Relaxed structures: Ge0.875Sn0.125/Si0.09375Ge0.90625 on Ge0.96875Sn0.03125(001)

Each layer is strained to the substrate's lattice, and an alloy is one quasirandom cell.

Bulk Si0.09375Ge0.90625, strained in its (001) plane (29 Ge and 3 Si atoms), relaxed in r2SCAN+rVV10:
32
Lattice="8.0299 0 0 0 8.0299 0 0 0 11.1843" pbc="T T T"
Si 0.023 0.004 0.728
Ge 3.991 0.005 0.728
Ge 4.019 4.011 0.705
Ge 8.026 4.011 0.705
Si 1.981 0.001 2.075
Ge 6.05 0.027 2.097
Ge 2.007 4.015 2.097
Ge 6.023 3.987 2.12
Ge 2.002 1.976 3.466
Si 6.026 2.002 3.488
Ge 6.026 6.027 3.489
Ge 2.002 6.054 3.466
Ge 4.038 1.998 4.857
Ge 8.005 2.003 4.863
Ge 0.003 6.026 4.887
Ge 4.01 6.03 4.88
Ge 4.019 0.004 6.284
Ge 8.025 0.004 6.284
Ge 0 4.01 6.278
Ge 4.015 4.01 6.278
Ge 2.008 0.005 7.683
Ge 6.022 0 7.69
Ge 2.003 4.011 7.688
Ge 6.027 4.015 7.696
Ge 2.004 2.004 9.093
Ge 6.028 1.999 9.101
Ge 2.004 6.026 9.093
Ge 6.028 6.031 9.101
Ge 0.006 1.976 10.515
Ge 4.012 2.003 10.492
Ge 4.015 6.028 10.498
Ge 0.001 6.054 10.521

A superlattice of the two layers (85 Ge, 6 Si and 5 Sn atoms), relaxed in r2SCAN:
96
Lattice="8.0299 0 0 0 8.0299 0 0 0 34.2791" pbc="T T T"
Ge 4.031 4.007 0.733
Ge 8.015 4.037 0.716
Ge 8.019 8.001 0.749
Ge 4.028 0.003 0.779
Ge 1.996 4.033 2.103
Ge 6.036 4.027 2.175
Ge 1.994 8.008 2.161
Ge 6.04 8.01 2.199
Ge 1.924 2.033 3.482
Ge 6.111 2.008 3.576
Ge 2.021 5.989 3.588
Ge 6.014 6.013 3.646
Ge 0.051 2.028 5.024
Sn 3.971 2.022 5.036
Ge 0.028 5.998 5.019
Ge 3.991 5.99 5.078
Ge 0.106 8.018 6.398
Ge 0.028 4.025 6.488
Ge 3.892 7.949 6.52
Ge 3.997 4.075 6.608
Sn 6.05 0.05 7.915
Ge 6.063 3.986 7.927
Ge 1.976 4.046 8.011
Ge 1.962 7.99 8.001
Ge 1.926 2.006 9.381
Ge 6.117 2.106 9.451
Ge 1.985 6.016 9.503
Sn 6.021 5.948 9.589
Ge 0.027 2.033 10.933
Sn 4.002 2.031 10.945
Ge 0.103 6.008 11.034
Ge 3.895 6 11.058
Ge 0.023 0.007 12.377
Ge 0.046 4.017 12.423
Ge 3.97 4.076 12.547
Ge 3.992 7.969 12.487
Ge 6.058 7.998 13.824
Ge 1.963 4.025 13.938
Ge 6.065 4.049 13.857
Ge 1.97 8.024 13.875
Ge 6.115 1.993 15.208
Ge 1.913 1.991 15.273
Ge 1.975 6.042 15.348
Ge 6.055 6.04 15.322
Sn 4.028 1.998 16.732
Ge 4.023 6.038 16.735
Ge 8.016 1.967 16.752
Ge 8.022 6.063 16.794
Ge 8.018 4.006 18.149
Si 0.012 0.008 18.188
Ge 4.029 4.103 18.218
Ge 3.998 7.947 18.255
Ge 6.063 0.011 19.601
Ge 1.992 4.032 19.573
Ge 6.04 4.007 19.614
Si 1.966 8.016 19.561
Ge 2.006 1.979 20.939
Si 6.024 2.006 20.973
Ge 6.052 6.027 21.01
Ge 1.975 6.054 20.974
Ge 4.037 2 22.35
Ge 8.008 2.005 22.352
Ge 0.006 6.026 22.425
Ge 4.008 6.03 22.372
Ge 4.019 0.004 23.786
Ge 8.027 0.016 23.8
Ge 0.002 4 23.795
Ge 4.015 4.011 23.781
Ge 2.011 0.008 25.199
Ge 6.02 0.003 25.205
Ge 2.007 4.007 25.204
Ge 6.025 4.011 25.212
Ge 2.008 2.004 26.616
Ge 6.025 1.999 26.626
Ge 2.005 6.026 26.612
Ge 6.028 6.03 26.622
Ge 0.008 1.976 28.042
Ge 4.01 2.003 28.02
Ge 4.015 6.026 28.027
Ge 0.004 6.052 28.049
Si 0.026 0.005 29.444
Ge 3.99 0.007 29.443
Ge 4.018 4.006 29.424
Ge 8.029 4.009 29.429
Si 1.983 0.002 30.8
Ge 6.049 0.03 30.811
Ge 2.011 4.01 30.829
Ge 6.021 3.981 30.845
Ge 2.001 1.97 32.209
Si 6.029 1.993 32.221
Ge 6.017 6.032 32.2
Ge 2.012 6.057 32.194
Ge 4.046 1.987 33.602
Ge 8 1.994 33.617
Ge 4.021 6.038 33.624
Ge 8.024 6.03 33.587
